Relaxed surfaces of SiGe3O8Sr12 (P42/nmc)

Miller indices refer to the conventional cell with roughly a = 10.1 Å, c = 10.4 Å. A slab's termination, or an adsorbate's site, needn't be the most stable one. Unless it was free, the lattice is the bulk crystal's, which may come from another functional.

A (101) slab (12 Ge, 32 O, 4 Si and 48 Sr atoms), relaxed in r2SCAN with the first 39 atoms held:
96
Lattice="10.1012 0 0 0 14.36 0 0 0 29.4627" pbc="T T F"
Sr 0 0.324 12.439
Ge 0 3.602 12.821
Sr 0 7.795 12.751
O 2.525 0.112 12.92
O 7.576 0.112 12.92
Ge 5.051 3.702 12.92
O 2.525 7.292 12.92
O 7.576 7.292 12.92
Ge 0 10.882 12.92
Ge 5.051 10.982 13.019
Sr 5.051 6.789 13.089
Sr 5.051 14.26 13.401
Sr 2.051 12.526 14.547
Sr 8.05 12.526 14.547
Sr 2.034 5.382 14.583
Sr 8.067 5.382 14.583
O 0 0.379 14.903
Sr 2.294 1.762 14.88
Sr 7.808 1.762 14.88
Sr 2.757 8.942 14.88
Sr 7.344 8.942 14.88
O 3.746 6.642 15.83
O 6.355 6.642 15.83
Sr 5.051 3.903 16.005
O 5.051 8.934 16.263
Sr 5.051 11.398 16.293
Ge 0 7.229 16.411
Si 0 0.149 16.51
O 2.525 3.739 16.51
O 7.576 3.739 16.51
Si 5.051 7.329 16.51
O 2.525 10.919 16.51
O 7.576 10.919 16.51
Ge 5.051 0.249 16.609
Sr 0 10.44 16.727
O 0 12.904 16.757
Sr 0 3.575 17.015
O 1.304 0.836 17.19
O 8.797 0.836 17.19
Sr 2.509 1.189 7.969
Sr 7.592 1.189 7.969
O 0 8.305 8.026
Sr 2.556 8.567 8.097
Sr 7.545 8.567 8.097
O 5.051 1.462 8.299
Sr 5.051 11.325 8.947
Sr 5.051 3.868 9.015
O 3.735 13.615 8.968
O 6.367 13.615 8.968
Si 5.051 0.154 9.3
O 2.592 3.246 9.34
O 7.509 3.246 9.34
O 0 5.765 9.303
Ge 0 0 9.371
Si 0 7.382 9.386
O 2.599 10.597 9.359
O 7.502 10.597 9.359
Sr 0 10.731 9.447
Sr 0 3.345 9.512
Ge 5.051 7.215 9.493
O 1.331 7.833 10.215
O 8.77 7.833 10.215
Sr 2.329 5.613 10.803
Sr 7.773 5.613 10.803
O 5.051 0.61 10.865
Sr 2.521 12.763 10.885
Sr 7.58 12.763 10.885
Sr 2.954 2.051 11.424
Sr 7.148 2.051 11.424
Sr 2.965 9.24 11.39
Sr 7.136 9.24 11.39
Sr 2.694 5.777 18.036
Sr 7.408 5.777 18.036
Sr 2.335 12.947 18.041
Sr 7.766 12.947 18.041
O 5.051 7.119 18.121
Sr 2.894 2.139 18.536
Sr 7.208 2.139 18.536
Sr 2.857 9.34 18.619
Sr 7.244 9.34 18.619
Ge 0 10.894 19.899
Ge 0 3.833 20.002
Ge 5.051 3.938 20.048
Sr 0 7.497 19.96
Ge 5.051 11.134 20.001
O 2.529 7.078 20.117
O 7.572 7.078 20.117
O 2.467 14.224 20.135
O 7.635 14.224 20.135
Sr 5.051 0.013 20.211
Sr 0 0.578 20.161
Sr 5.051 7.316 20.489
Sr 2.441 4.987 21.428
Sr 7.66 4.987 21.428
Sr 2.39 12.154 21.415
Sr 7.711 12.154 21.415

A (100) slab (12 Ge, 32 O, 4 Si and 48 Sr atoms), relaxed in r2SCAN with the first 60 atoms held:
96
Lattice="10.1012 0 0 0 10.2067 0 0 0 35.6025" pbc="T T F"
Sr 5.051 2.313 12.277
Sr 0 7.468 12.259
Sr 2.757 5.103 12.519
Sr 7.344 5.103 12.519
O 2.525 2.552 12.751
O 7.576 2.552 12.751
O 2.525 7.655 12.751
O 7.576 7.655 12.751
Sr 2.294 0 12.982
Sr 7.808 0 12.982
Sr 0 2.791 13.225
Sr 5.051 7.842 13.242
O 0 9.24 13.972
Si 0 0 15.276
Ge 5.051 0.141 15.276
O 1.304 0.967 15.276
O 8.797 0.967 15.276
Sr 3.017 2.739 15.276
Sr 7.085 2.739 15.276
Ge 0 5.103 15.276
Ge 5.051 5.244 15.276
Sr 2.051 7.416 15.276
Sr 8.05 7.416 15.276
O 0 9.24 16.58
Sr 0 2.791 17.327
Sr 5.051 7.842 17.31
Sr 2.294 0 17.57
Sr 7.808 0 17.57
O 2.525 2.552 17.801
O 7.576 2.552 17.801
O 2.525 7.655 17.801
O 7.576 7.655 17.801
Sr 2.757 5.103 18.033
Sr 7.344 5.103 18.033
Sr 5.051 2.313 18.275
Sr 0 7.468 18.293
O 5.051 6.07 19.022
Ge 5.051 0 20.327
Sr 2.034 2.364 20.327
Sr 8.067 2.364 20.327
O 3.746 4.136 20.327
O 6.355 4.136 20.327
Ge 0 4.963 20.327
Si 5.051 5.103 20.327
Sr 2.999 7.894 20.327
Sr 7.102 7.894 20.327
Ge 0 10.066 20.327
O 5.051 6.07 21.631
Sr 5.051 2.313 22.378
Sr 0 7.468 22.361
Sr 2.757 5.103 22.62
Sr 7.344 5.103 22.62
O 2.525 2.552 22.852
O 7.576 2.552 22.852
O 2.525 7.655 22.852
O 7.576 7.655 22.852
Sr 2.294 0 23.084
Sr 7.808 0 23.084
Sr 0 2.791 23.326
Sr 5.051 7.842 23.343
Sr 5.588 0.754 7.66
O 6.996 2.402 7.883
Sr 7.296 4.611 7.975
O 2.318 7.47 8.04
Sr 2.696 5.299 8.066
Sr 0.212 8.16 8.14
O 5.177 5.618 8.652
Ge 9.935 5.149 9.977
Sr 7.922 2.153 10.108
Sr 2.072 2.288 10.216
Si 5.031 5.039 10.166
Sr 3.084 8.039 10.188
O 3.58 4.285 10.303
Sr 7.046 7.817 10.312
Ge 0.04 10.114 10.534
Ge 5.166 10.194 10.545
O 6.243 4.039 10.56
O 5.062 6.299 11.235
O 0.012 9.011 24.368
O 1.192 1.064 25.043
Ge 0.115 5.116 25.057
Ge 5.091 5.196 25.068
O 8.631 0.818 25.299
Sr 1.995 7.493 25.291
Si 10.081 0.065 25.436
Sr 7.122 2.815 25.386
Sr 8.134 7.271 25.415
Sr 2.872 2.95 25.494
Ge 4.884 10.161 25.626
O 0.127 9.692 26.951
Sr 5.263 7.15 27.462
Sr 7.747 10.01 27.536
Sr 2.245 0.492 27.627
O 7.369 7.84 27.562
O 1.945 2.701 27.72
Sr 0.537 4.35 27.942

A (101) slab (12 Ge, 32 O, 4 Si and 48 Sr atoms), relaxed in r2SCAN with the first 39 atoms held:
96
Lattice="10.1012 0 0 0 14.36 0 0 0 29.7593" pbc="T T F"
Sr 0 0.324 12.736
Sr 0 7.795 13.048
Ge 0 3.602 13.118
O 2.525 0.112 13.217
O 7.576 0.112 13.217
Ge 5.051 3.702 13.217
O 2.525 7.292 13.217
O 7.576 7.292 13.217
Ge 0 10.882 13.217
Ge 5.051 10.982 13.316
Sr 5.051 6.789 13.385
Sr 5.051 14.26 13.698
Sr 2.051 12.526 14.843
Sr 8.05 12.526 14.843
Sr 2.034 5.382 14.88
Sr 8.067 5.382 14.88
O 0 0.379 15.199
Sr 2.294 1.762 15.176
Sr 7.808 1.762 15.176
Sr 2.757 8.942 15.176
Sr 7.344 8.942 15.176
O 3.746 6.642 16.126
O 6.355 6.642 16.126
Sr 5.051 3.903 16.301
O 5.051 8.934 16.559
Sr 5.051 11.398 16.589
Ge 0 7.229 16.707
Si 0 0.149 16.806
O 2.525 3.739 16.806
O 7.576 3.739 16.806
Si 5.051 7.329 16.806
O 2.525 10.919 16.806
O 7.576 10.919 16.806
Ge 5.051 0.249 16.905
Sr 0 10.44 17.024
O 0 12.904 17.053
Sr 0 3.575 17.311
O 1.304 0.836 17.487
O 8.797 0.836 17.487
Sr 8.066 12.399 7.787
Sr 7.461 1.648 8.171
O 0.011 8.181 8.243
Sr 7.523 8.54 8.231
Sr 2.485 1.199 8.263
Sr 2.53 8.548 8.299
O 5.044 1.523 8.696
Sr 4.794 11.312 9.037
O 6.29 13.516 8.958
O 3.683 13.697 9.35
Sr 4.957 4.002 9.395
O 7.657 10.721 9.414
Ge 9.895 0.033 9.524
Si 5.097 0.12 9.545
O 2.553 3.226 9.661
O 7.457 3.43 9.674
O 10.092 5.759 9.699
Si 10.084 7.369 9.656
O 2.555 10.592 9.663
Ge 5.032 7.271 9.812
Sr 0.032 3.369 9.877
Sr 0.046 10.433 10.037
O 8.757 7.917 10.441
O 1.281 7.908 10.5
O 5.382 0.392 11.124
Sr 7.745 5.662 11.093
Sr 2.294 5.672 11.177
Sr 2.467 12.708 11.211
Sr 7.343 12.883 11.275
Sr 7.081 9.246 11.61
Sr 2.983 2.04 11.727
Sr 7.185 2.109 11.737
Sr 3.047 9.198 11.661
Sr 7.402 5.802 18.344
Sr 2.726 5.721 18.359
O 5.034 7.078 18.408
Sr 2.321 12.972 18.389
Sr 7.863 12.913 18.546
Sr 7.18 2.144 18.806
Sr 2.852 9.324 18.863
Sr 2.85 2.023 19
Sr 7.319 9.424 19.082
Ge 0.052 10.818 20.136
O 7.613 0.243 20.24
Sr 0.038 7.468 20.235
Ge 4.934 11.173 20.177
Ge 0.006 3.907 20.309
Ge 5.037 3.967 20.384
O 2.539 7.061 20.422
O 7.561 7.124 20.416
O 2.302 14.267 20.485
Sr 9.941 0.645 20.699
Sr 5.024 7.346 20.77
Sr 5.364 14.286 20.77
Sr 7.655 5.043 21.74
Sr 2.331 12.205 21.704
Sr 2.439 5.022 21.775

A (110) slab (12 Ge, 32 O, 4 Si and 48 Sr atoms), relaxed in r2SCAN with the first 36 atoms held:
96
Lattice="10.2067 0 0 0 14.2853 0 0 0 29.0027" pbc="T T F"
Sr 5.103 0 12.394
Sr 0 7.143 12.394
O 2.552 0 12.722
O 7.655 0 12.722
Ge 0.141 3.571 12.722
Ge 5.244 3.571 12.722
O 2.552 7.143 12.722
O 7.655 7.143 12.722
Ge 4.963 10.714 12.722
Ge 10.066 10.714 12.722
Sr 0 0 13.049
Sr 5.103 7.143 13.049
Sr 2.739 2.133 14.16
Sr 7.842 5.01 14.16
Sr 2.364 9.276 14.16
Sr 7.468 12.152 14.16
Sr 7.416 1.45 14.843
Sr 2.313 5.692 14.843
Sr 7.894 8.593 14.843
Sr 2.791 12.835 14.843
O 0.967 0.922 15.371
O 6.07 6.22 15.371
O 4.136 8.065 15.371
O 9.24 13.363 15.371
Si 0 0 16.293
Ge 5.103 0 16.293
Sr 0 3.244 16.293
O 2.552 3.571 16.293
O 7.655 3.571 16.293
Sr 5.103 3.899 16.293
Ge 0 7.143 16.293
Si 5.103 7.143 16.293
Sr 5.103 10.386 16.293
O 2.552 10.714 16.293
O 7.655 10.714 16.293
Sr 0 11.042 16.293
Sr 7.607 1.205 7.92
Sr 2.503 5.938 7.92
Sr 7.703 8.348 7.92
Sr 2.6 13.08 7.92
O 5.102 1.338 8.113
O -0.001 5.804 8.113
O 0.001 8.481 8.113
O 5.104 12.947 8.113
Si 5.103 0 9.041
Sr 5.07 3.559 9.037
Sr 10.173 3.584 9.037
Si 0 7.143 9.041
Sr 0.033 10.701 9.037
Sr 5.137 10.726 9.037
Ge 0 0 9.231
O 7.644 3.26 9.187
O 2.541 3.883 9.187
Ge 5.103 7.143 9.231
O 7.666 10.402 9.187
O 2.563 11.026 9.187
O 6.424 0.148 9.999
O 1.321 6.994 9.999
O 8.886 7.291 9.999
O 3.782 14.137 9.999
Sr 2.309 1.657 10.612
Sr 7.413 5.486 10.612
Sr 2.794 8.799 10.612
Sr 7.897 12.629 10.612
Sr 7.813 1.972 11.272
Sr 2.71 5.17 11.272
Sr 7.497 9.115 11.272
Sr 2.393 12.313 11.272
O 9.257 0.926 17.228
O 4.154 6.217 17.228
O 6.053 8.068 17.228
O 0.949 13.359 17.228
Sr 2.767 1.514 17.671
Sr 7.87 5.629 17.671
Sr 2.337 8.657 17.671
Sr 7.44 12.771 17.671
Sr 7.517 2.029 18.518
Sr 2.414 5.114 18.518
Sr 7.793 9.172 18.518
Sr 2.69 12.256 18.518
Sr 0 0 19.578
Sr 5.103 7.143 19.578
Ge 4.996 3.542 19.738
Ge 10.099 3.6 19.738
Ge 0.107 10.685 19.738
Ge 5.211 10.743 19.738
O 2.572 0.335 19.797
O 7.675 6.808 19.797
O 2.531 7.477 19.797
O 7.635 13.951 19.797
Sr 5.103 0 20.02
Sr 0 7.143 20.02
Sr 2.434 2.371 21.127
Sr 7.537 4.771 21.127
Sr 2.669 9.514 21.127
Sr 7.773 11.914 21.127

A (001) slab (6 Ge, 16 O, 2 Si and 24 Sr atoms), relaxed in r2SCAN with the first 22 atoms held:
48
Lattice="10.1012 0 0 0 10.1012 0 0 0 24.2608" pbc="T T F"
Sr 5.051 2.034 11.031
Sr 2.999 5.051 10.98
Sr 7.102 5.051 10.98
Sr 5.051 8.067 11.031
O 2.525 2.525 11.219
O 7.576 2.525 11.219
O 2.525 7.576 11.219
O 7.576 7.576 11.219
Sr 0 3.017 11.406
Sr 0 7.085 11.406
Sr 2.051 0 11.458
Sr 8.05 0 11.458
O 5.051 3.746 12.803
O 5.051 6.355 12.803
Ge 5.051 0 13.63
Ge 0 0 13.77
Sr 2.757 2.757 13.77
Sr 7.344 2.757 13.77
Si 5.051 5.051 13.77
Sr 2.757 7.344 13.77
Sr 7.344 7.344 13.77
Ge 0 5.051 13.911
O 1.4 0 8.006
O 8.702 0 8.006
Sr 2.265 2.238 8.574
Sr 7.836 2.238 8.574
Sr 2.265 7.864 8.574
Sr 7.836 7.864 8.574
Ge 5.051 5.051 8.716
Si 0 0 8.809
Ge 5.051 0 8.843
Ge 0 5.051 9.028
O 0 1.298 9.811
O 0 8.804 9.811
O 3.712 5.051 14.687
O 6.389 5.051 14.687
Sr 2.798 0 15.985
Sr 7.303 0 15.985
Sr 0 2.361 16.003
Sr 0 7.74 16.003
O 2.561 2.501 16.225
O 7.54 2.501 16.225
O 2.561 7.6 16.225
O 7.54 7.6 16.225
Sr 2.301 5.051 16.578
Sr 7.8 5.051 16.578
Sr 5.051 2.705 16.791
Sr 5.051 7.396 16.791
